Relaxed structures from a DFT study of H2S adsorbed on hydroxylated monoclinic ZrO2(-111), with 4.5 bridging OH per nm²

They can include metastable forms and reference structures, such as a clean host or a free molecule. Learned potentials proposed many of the starting structures, and made any amorphous part.

A slab (H14O78SZr36), relaxed in r2SCAN+rVV10 with the first 45 atoms held:
129
Lattice="11.9703 0 0 -4.9808 11.1149 0 0 0 27" pbc="T T F"
H 0.136 2.003 5.001
H 6.455 5.707 5.001
H 0.808 9.414 5
H 7.439 2.711 5.131
H 1.79 6.416 5.131
H -3.862 10.115 5.135
O -0.314 2.757 5.399
O 6.005 6.461 5.4
O 0.357 10.167 5.4
O 7.946 3.331 5.665
O 2.297 7.037 5.664
O -3.355 10.739 5.665
O 10.665 0.424 6.316
O 5.014 4.129 6.315
O -0.636 7.834 6.316
O 4.149 0.677 6.63
O 8.146 0.699 6.563
Zr 9.684 2.355 6.648
O -1.501 4.382 6.631
O 2.496 4.404 6.561
Zr 4.033 6.059 6.648
O -3.155 8.109 6.562
O 4.819 8.087 6.63
Zr -1.617 9.764 6.647
Zr 3.741 2.632 7.046
Zr -1.91 6.337 7.046
Zr 4.411 10.042 7.046
Zr 6.226 0.108 7.101
Zr 0.575 3.813 7.1
Zr 6.894 7.518 7.101
O 1.75 2.014 7.175
O 8.07 5.719 7.178
O 2.42 9.424 7.178
Zr 0.501 0.4 7.405
Zr 6.821 4.106 7.405
Zr 1.17 7.811 7.405
O 5.89 2.14 7.743
O 0.24 5.845 7.743
O 6.559 9.55 7.743
O -0.659 2.231 8.026
O 5.661 5.936 8.027
O 0.011 9.641 8.027
O 8.57 3.07 8.241
O 2.919 6.775 8.241
O -2.731 10.48 8.24
O 3.799 3.01 8.989
O -1.852 6.72 8.986
O 4.465 10.425 8.993
O 6.692 0.196 9.325
O 1.036 3.899 9.315
O 7.351 7.61 9.319
O 0.242 0.317 9.545
O 6.561 4.017 9.546
O 0.912 7.725 9.546
Zr 5.566 2.027 9.845
Zr -0.088 5.734 9.843
Zr 6.22 9.448 9.859
O 4.249 0.463 10.009
O -1.405 4.17 10.005
O 4.912 7.873 10.013
Zr -0.283 2.34 10.167
Zr 6.036 6.047 10.165
Zr 0.391 9.752 10.17
Zr 8.619 3.559 10.257
Zr 2.967 7.259 10.262
Zr -2.679 10.964 10.257
O 9.743 1.731 10.421
O 4.09 5.428 10.416
O -1.557 9.136 10.418
Zr 8.441 0.152 10.607
Zr 2.776 3.863 10.583
Zr -2.878 7.57 10.578
O 1.781 1.873 10.879
O 8.091 5.586 10.874
O 2.447 9.283 10.891
O 7.308 1.994 11.121
O 1.649 5.694 11.111
O -3.995 9.409 11.11
O 4.541 2.878 11.442
O -1.113 6.582 11.44
O 5.21 10.288 11.464
O -0.207 2.855 12.187
O 6.089 6.534 12.193
O 0.439 10.241 12.198
O 8.986 3.689 12.387
O 3.336 7.351 12.393
O -2.301 11.076 12.393
O 8.086 0.041 12.718
O 2.445 3.749 12.691
O -3.207 7.46 12.68
Zr 1.53 1.775 13.007
Zr 7.838 5.494 13.017
Zr 2.195 9.182 13.026
O 0.269 0.183 13.244
Zr 7.762 2.091 13.318
O 6.588 3.883 13.267
Zr 2.113 5.784 13.327
O 0.933 7.581 13.261
Zr -3.542 9.495 13.313
Zr 4.598 3.256 13.381
Zr -1.055 6.971 13.376
Zr 5.265 10.676 13.445
O 9.839 1.556 13.708
Zr -1.361 3.567 13.755
O 4.187 5.215 13.796
Zr 4.966 7.238 13.783
O -1.471 8.926 13.798
Zr -0.68 10.948 13.787
O 5.837 1.491 13.869
O 0.186 5.189 13.866
O 6.524 8.883 13.852
O 3.315 1.76 14.122
O -2.336 5.481 14.118
O 3.989 9.142 14.108
O 0.363 2.542 14.789
O 6.708 6.267 14.766
O 1.057 9.966 14.767
O 8.677 3.126 15.031
O 2.989 6.829 15.033
O -2.659 10.552 15.036
H 0.87 3.177 15.308
H 7.222 6.906 15.27
H 1.568 10.59 15.292
H 1.908 0.224 15.406
H 8.227 3.87 15.447
H 2.534 7.581 15.43
H -0.485 1.113 15.853
S 10.706 0.083 16.287
H 6.77 10.369 16.455

A slab (H14O78SZr36), relaxed in r2SCAN+rVV10 with the first 45 atoms held:
129
Lattice="11.9703 0 0 -4.9808 11.1149 0 0 0 27" pbc="T T F"
H 0.136 2.003 5.001
H 6.455 5.707 5.001
H 0.808 9.414 5
H 7.439 2.711 5.131
H 1.79 6.416 5.131
H -3.862 10.115 5.135
O -0.314 2.757 5.399
O 6.005 6.461 5.4
O 0.357 10.167 5.4
O 7.946 3.331 5.665
O 2.297 7.037 5.664
O -3.355 10.739 5.665
O 10.665 0.424 6.316
O 5.014 4.129 6.315
O -0.636 7.834 6.316
O 4.149 0.677 6.63
O 8.146 0.699 6.563
Zr 9.684 2.355 6.648
O -1.501 4.382 6.631
O 2.496 4.404 6.561
Zr 4.033 6.059 6.648
O -3.155 8.109 6.562
O 4.819 8.087 6.63
Zr -1.617 9.764 6.647
Zr 3.741 2.632 7.046
Zr -1.91 6.337 7.046
Zr 4.411 10.042 7.046
Zr 6.226 0.108 7.101
Zr 0.575 3.813 7.1
Zr 6.894 7.518 7.101
O 1.75 2.014 7.175
O 8.07 5.719 7.178
O 2.42 9.424 7.178
Zr 0.501 0.4 7.405
Zr 6.821 4.106 7.405
Zr 1.17 7.811 7.405
O 5.89 2.14 7.743
O 0.24 5.845 7.743
O 6.559 9.55 7.743
O -0.659 2.231 8.026
O 5.661 5.936 8.027
O 0.011 9.641 8.027
O 8.57 3.07 8.241
O 2.919 6.775 8.241
O -2.731 10.48 8.24
O 3.798 3.009 8.989
O -1.853 6.719 8.987
O 4.465 10.424 8.993
O 6.692 0.197 9.325
O 1.036 3.899 9.315
O 7.351 7.61 9.319
O 0.242 0.316 9.545
O 6.561 4.017 9.545
O 0.911 7.724 9.546
Zr 5.565 2.027 9.845
Zr -0.088 5.735 9.844
Zr 6.221 9.447 9.859
O 4.249 0.463 10.01
O -1.405 4.17 10.006
O 4.912 7.872 10.014
Zr -0.283 2.339 10.166
Zr 6.035 6.047 10.166
Zr 0.391 9.751 10.171
Zr 8.619 3.561 10.256
Zr 2.967 7.258 10.263
Zr -2.679 10.963 10.257
O 9.742 1.732 10.419
O 4.09 5.427 10.415
O -1.557 9.134 10.417
Zr 8.441 0.152 10.606
Zr 2.776 3.863 10.584
Zr -2.878 7.57 10.58
O 1.782 1.871 10.879
O 8.09 5.586 10.875
O 2.447 9.281 10.889
O 7.308 1.995 11.12
O 1.649 5.694 11.111
O -3.996 9.408 11.112
O 4.545 2.881 11.444
O -1.114 6.58 11.441
O 5.209 10.289 11.463
O -0.203 2.857 12.184
O 6.085 6.529 12.195
O 0.437 10.237 12.197
O 8.981 3.693 12.389
O 3.335 7.351 12.394
O -2.303 11.074 12.392
O 8.08 0.037 12.715
O 2.446 3.748 12.69
O -3.208 7.458 12.683
Zr 1.533 1.773 13.008
Zr 7.835 5.496 13.021
Zr 2.192 9.18 13.024
O 0.271 0.182 13.258
Zr 7.763 2.087 13.309
O 6.591 3.881 13.283
Zr 2.113 5.783 13.328
O 0.931 7.578 13.265
Zr -3.542 9.495 13.319
Zr 4.6 3.256 13.383
Zr -1.057 6.966 13.378
Zr 5.265 10.673 13.442
O 9.84 1.558 13.674
Zr -1.358 3.564 13.748
O 4.186 5.213 13.797
Zr 4.964 7.241 13.787
O -1.469 8.922 13.791
O 6.518 8.884 13.84
Zr -0.681 10.947 13.788
O 5.839 1.486 13.87
O 0.185 5.184 13.864
O 3.316 1.761 14.122
O -2.339 5.473 14.122
O 3.984 9.146 14.11
O 0.361 2.536 14.785
O 6.705 6.272 14.767
O 1.055 9.966 14.768
O 8.688 3.09 15.049
O 2.99 6.829 15.034
O -2.644 10.547 15.032
H 0.865 3.16 15.319
H 7.212 6.905 15.286
H 1.565 10.607 15.274
H 1.918 0.203 15.429
H 2.537 7.582 15.43
H 8.237 3.834 15.466
H -0.436 1.067 15.831
S 10.734 0.073 16.312
H 9.708 0.942 16.407

A slab (H14O78SZr36), relaxed in r2SCAN+rVV10 with the first 45 atoms held:
129
Lattice="11.9703 0 0 -4.9808 11.1149 0 0 0 27" pbc="T T F"
H 0.136 2.003 5.001
H 6.455 5.707 5.001
H 0.808 9.414 5
H 7.439 2.711 5.131
H 1.79 6.416 5.131
H -3.862 10.115 5.135
O -0.314 2.757 5.399
O 6.005 6.461 5.4
O 0.357 10.167 5.4
O 7.946 3.331 5.665
O 2.297 7.037 5.664
O -3.355 10.739 5.665
O 10.665 0.424 6.316
O 5.014 4.129 6.315
O -0.636 7.834 6.316
O 4.149 0.677 6.63
O 8.146 0.699 6.563
Zr 9.684 2.355 6.648
O -1.501 4.382 6.631
O 2.496 4.404 6.561
Zr 4.033 6.059 6.648
O -3.155 8.109 6.562
O 4.819 8.087 6.63
Zr -1.617 9.764 6.647
Zr 3.741 2.632 7.046
Zr -1.91 6.337 7.046
Zr 4.411 10.042 7.046
Zr 6.226 0.108 7.101
Zr 0.575 3.813 7.1
Zr 6.894 7.518 7.101
O 1.75 2.014 7.175
O 8.07 5.719 7.178
O 2.42 9.424 7.178
Zr 0.501 0.4 7.405
Zr 6.821 4.106 7.405
Zr 1.17 7.811 7.405
O 5.89 2.14 7.743
O 0.24 5.845 7.743
O 6.559 9.55 7.743
O -0.659 2.231 8.026
O 5.661 5.936 8.027
O 0.011 9.641 8.027
O 8.57 3.07 8.241
O 2.919 6.775 8.241
O -2.731 10.48 8.24
O 3.798 3.007 8.99
O -1.853 6.717 8.988
O 4.464 10.426 8.991
O 6.692 0.198 9.326
O 1.036 3.899 9.316
O 7.352 7.608 9.318
O 0.242 0.316 9.546
O 6.562 4.017 9.545
O 0.911 7.724 9.546
Zr 5.567 2.027 9.844
Zr -0.087 5.735 9.845
Zr 6.22 9.447 9.858
O 4.249 0.464 10.016
O -1.405 4.17 10.012
O 4.911 7.873 10.013
Zr -0.283 2.339 10.166
Zr 6.037 6.047 10.163
Zr 0.39 9.751 10.171
Zr 8.618 3.56 10.258
Zr 2.967 7.258 10.263
Zr -2.68 10.961 10.258
O 9.74 1.733 10.419
O 4.09 5.428 10.414
O -1.556 9.133 10.415
Zr 8.439 0.155 10.606
Zr 2.775 3.864 10.584
Zr -2.877 7.569 10.58
O 1.783 1.869 10.88
O 8.091 5.585 10.879
O 2.445 9.281 10.891
O 7.304 1.999 11.129
O 1.649 5.693 11.113
O -3.995 9.405 11.11
O 4.555 2.891 11.441
O -1.11 6.584 11.443
O 5.205 10.293 11.455
O -0.206 2.849 12.185
O 6.093 6.532 12.187
O 0.434 10.233 12.198
O 8.966 3.692 12.395
O 3.338 7.346 12.396
O -2.308 11.067 12.395
O 8.079 0.041 12.713
O 2.449 3.744 12.689
O -3.207 7.455 12.683
Zr 1.527 1.767 13.007
Zr 7.838 5.507 13.026
Zr 2.189 9.182 13.027
O 0.268 0.175 13.257
Zr 7.77 2.09 13.323
Zr 2.121 5.779 13.336
O 0.937 7.575 13.271
Zr -3.549 9.485 13.323
Zr 4.596 3.242 13.381
O 6.597 3.883 13.364
Zr -1.052 6.966 13.382
Zr 5.257 10.673 13.436
O 9.84 1.553 13.684
Zr -1.353 3.564 13.755
O 4.189 5.198 13.822
Zr 4.97 7.262 13.772
O -1.47 8.92 13.796
O 6.498 8.868 13.788
Zr -0.684 10.939 13.788
O 5.835 1.48 13.862
O 0.196 5.182 13.872
O 3.311 1.755 14.123
O -2.327 5.467 14.11
O 3.975 9.156 14.113
O 0.364 2.538 14.788
O 6.661 6.277 14.775
O 1.052 9.963 14.769
O 3.002 6.832 15.038
O -2.659 10.544 15.037
O 8.74 3.106 15.053
H 6.329 5.497 15.233
H 0.871 3.177 15.301
H 1.566 10.59 15.289
H 1.906 0.215 15.409
H 2.548 7.587 15.431
H 8.341 3.869 15.485
H -0.479 1.081 15.869
S 10.705 0.049 16.279
H 6.759 10.318 16.431

A slab (H14O78SZr36), relaxed in r2SCAN+rVV10 with the first 45 atoms held:
129
Lattice="11.9703 0 0 -4.9808 11.1149 0 0 0 27" pbc="T T F"
H 0.136 2.003 5.001
H 6.455 5.707 5.001
H 0.808 9.414 5
H 7.439 2.711 5.131
H 1.79 6.416 5.131
H -3.862 10.115 5.135
O -0.314 2.757 5.399
O 6.005 6.461 5.4
O 0.357 10.167 5.4
O 7.946 3.331 5.665
O 2.297 7.037 5.664
O -3.355 10.739 5.665
O 10.665 0.424 6.316
O 5.014 4.129 6.315
O -0.636 7.834 6.316
O 4.149 0.677 6.63
O 8.146 0.699 6.563
Zr 9.684 2.355 6.648
O -1.501 4.382 6.631
O 2.496 4.404 6.561
Zr 4.033 6.059 6.648
O -3.155 8.109 6.562
O 4.819 8.087 6.63
Zr -1.617 9.764 6.647
Zr 3.741 2.632 7.046
Zr -1.91 6.337 7.046
Zr 4.411 10.042 7.046
Zr 6.226 0.108 7.101
Zr 0.575 3.813 7.1
Zr 6.894 7.518 7.101
O 1.75 2.014 7.175
O 8.07 5.719 7.178
O 2.42 9.424 7.178
Zr 0.501 0.4 7.405
Zr 6.821 4.106 7.405
Zr 1.17 7.811 7.405
O 5.89 2.14 7.743
O 0.24 5.845 7.743
O 6.559 9.55 7.743
O -0.659 2.231 8.026
O 5.661 5.936 8.027
O 0.011 9.641 8.027
O 8.57 3.07 8.241
O 2.919 6.775 8.241
O -2.731 10.48 8.24
O 3.798 3.013 8.987
O -1.854 6.718 8.988
O 4.466 10.422 8.988
O 6.686 0.195 9.319
O 1.035 3.902 9.317
O 7.353 7.605 9.317
O 0.241 0.315 9.546
O 6.562 4.021 9.546
O 0.911 7.724 9.546
Zr 5.563 2.03 9.843
Zr -0.09 5.736 9.844
Zr 6.231 9.441 9.844
O 4.246 0.464 10.01
O -1.404 4.17 10.01
O 4.915 7.873 10.014
Zr -0.283 2.34 10.171
Zr 6.037 6.044 10.169
Zr 0.385 9.75 10.17
Zr 8.62 3.558 10.264
Zr 2.969 7.26 10.264
Zr -2.682 10.969 10.264
O 9.742 1.726 10.42
O 4.092 5.43 10.422
O -1.559 9.137 10.419
Zr 8.425 0.16 10.586
Zr 2.773 3.862 10.583
Zr -2.877 7.571 10.584
O 1.776 1.877 10.884
O 8.096 5.582 10.885
O 2.446 9.282 10.887
O 7.303 1.996 11.111
O 1.651 5.699 11.116
O -3.999 9.404 11.11
O 4.541 2.881 11.438
O -1.11 6.592 11.438
O 5.206 10.289 11.439
O -0.226 2.838 12.194
O 6.095 6.543 12.197
O 0.443 10.246 12.197
O 8.999 3.664 12.396
O 3.342 7.358 12.405
O -2.303 11.071 12.395
O 8.093 0.051 12.689
O 2.451 3.755 12.685
O -3.205 7.46 12.689
Zr 1.522 1.785 13.033
Zr 7.854 5.484 13.026
Zr 2.196 9.192 13.023
O 0.268 0.173 13.24
Zr 7.769 2.089 13.327
O 6.589 3.887 13.251
Zr 2.11 5.781 13.325
O 0.942 7.588 13.271
Zr -3.534 9.497 13.325
Zr 4.601 3.264 13.375
Zr -1.051 6.968 13.377
Zr 5.27 10.674 13.377
O 9.838 1.515 13.792
Zr -1.338 3.542 13.794
O 0.185 5.203 13.839
O 4.184 5.223 13.819
Zr 4.981 7.252 13.781
O -1.462 8.929 13.798
Zr -0.682 10.952 13.787
O 5.846 1.5 13.873
O 6.513 8.902 13.867
O 3.33 1.763 14.114
O -2.325 5.473 14.122
O 3.995 9.172 14.112
O 0.392 2.563 14.745
O 6.713 6.267 14.766
O 1.065 9.979 14.764
O 8.654 3.142 15.029
O -2.658 10.555 15.029
O 3.007 6.862 15.061
H 0.926 3.132 15.328
H 7.224 6.885 15.298
H 1.573 10.614 15.28
H 1.866 0.188 15.432
H 8.207 3.894 15.434
H 2.559 7.626 15.445
H 2.828 5.347 16.23
H 3.441 3.502 16.567
S 2.354 4.231 16.859

A slab (H14O78SZr36), relaxed in r2SCAN+rVV10 with the first 45 atoms held:
129
Lattice="11.9703 0 0 -4.9808 11.1149 0 0 0 27" pbc="T T F"
H 0.136 2.003 5.001
H 6.455 5.707 5.001
H 0.808 9.414 5
H 7.439 2.711 5.131
H 1.79 6.416 5.131
H -3.862 10.115 5.135
O -0.314 2.757 5.399
O 6.005 6.461 5.4
O 0.357 10.167 5.4
O 7.946 3.331 5.665
O 2.297 7.037 5.664
O -3.355 10.739 5.665
O 10.665 0.424 6.316
O 5.014 4.129 6.315
O -0.636 7.834 6.316
O 4.149 0.677 6.63
O 8.146 0.699 6.563
Zr 9.684 2.355 6.648
O -1.501 4.382 6.631
O 2.496 4.404 6.561
Zr 4.033 6.059 6.648
O -3.155 8.109 6.562
O 4.819 8.087 6.63
Zr -1.617 9.764 6.647
Zr 3.741 2.632 7.046
Zr -1.91 6.337 7.046
Zr 4.411 10.042 7.046
Zr 6.226 0.108 7.101
Zr 0.575 3.813 7.1
Zr 6.894 7.518 7.101
O 1.75 2.014 7.175
O 8.07 5.719 7.178
O 2.42 9.424 7.178
Zr 0.501 0.4 7.405
Zr 6.821 4.106 7.405
Zr 1.17 7.811 7.405
O 5.89 2.14 7.743
O 0.24 5.845 7.743
O 6.559 9.55 7.743
O -0.659 2.231 8.026
O 5.661 5.936 8.027
O 0.011 9.641 8.027
O 8.57 3.07 8.241
O 2.919 6.775 8.241
O -2.731 10.48 8.24
O 3.794 3.02 8.991
O -1.854 6.709 8.99
O 4.474 10.428 8.982
O 6.677 0.198 9.313
O 1.039 3.902 9.325
O 7.358 7.6 9.318
O 0.242 0.316 9.544
O 6.566 4.024 9.546
O 0.908 7.72 9.545
Zr -0.083 5.734 9.845
Zr 6.234 9.437 9.846
Zr 5.541 2.043 9.86
O 4.24 0.462 10.011
O -1.403 4.168 10.024
O 4.915 7.877 9.999
Zr -0.274 2.34 10.163
Zr 6.038 6.043 10.173
Zr 0.384 9.752 10.162
Zr 8.623 3.553 10.264
Zr 2.97 7.267 10.253
Zr -2.684 10.963 10.261
O 9.748 1.728 10.429
O 4.095 5.44 10.422
O -1.563 9.132 10.413
Zr 8.422 0.155 10.56
Zr 2.797 3.857 10.612
Zr -2.875 7.567 10.588
O 1.778 1.873 10.887
O 8.107 5.569 10.895
O 2.438 9.294 10.865
O 7.309 1.992 11.089
O 1.661 5.7 11.121
O -4.003 9.402 11.111
O -1.104 6.591 11.442
O 5.203 10.289 11.437
O 4.533 2.877 11.462
O -0.216 2.842 12.195
O 6.118 6.582 12.186
O 0.435 10.233 12.191
O 8.996 3.648 12.448
O 3.333 7.413 12.38
O -2.314 11.059 12.393
O 8.088 0.052 12.659
O 2.435 3.745 12.723
O -3.208 7.461 12.692
Zr 1.543 1.769 13.026
Zr 7.836 5.48 13.022
Zr 2.181 9.201 13.014
O 0.254 0.182 13.244
O 6.588 3.873 13.155
Zr 7.728 2.057 13.271
Zr 2.122 5.806 13.31
O 0.936 7.591 13.271
Zr -3.548 9.493 13.329
Zr -1.058 6.973 13.381
Zr 5.258 10.699 13.371
Zr 4.588 3.281 13.467
O 4.181 5.283 13.672
O 5.837 1.462 13.818
O 9.795 1.539 13.829
Zr -1.29 3.574 13.764
Zr 4.958 7.298 13.751
O -1.469 8.926 13.799
Zr -0.687 10.947 13.784
O 0.19 5.197 13.858
O 6.495 8.91 13.862
O 3.318 1.736 14.12
O -2.331 5.466 14.095
O 3.979 9.211 14.115
O 0.399 2.548 14.763
O 6.613 6.202 14.784
O 1.055 9.977 14.763
O 3.036 6.85 15.018
O -2.677 10.541 15.029
H 0.911 3.124 15.339
H 1.565 10.604 15.287
H 1.853 0.174 15.436
H 7.129 6.695 15.43
H 2.586 7.589 15.443
H 5.569 4.668 15.562
S 8.434 3.184 15.71
O 5.245 3.751 15.661
H 6.054 3.264 15.908
H 8.897 2.008 16.163
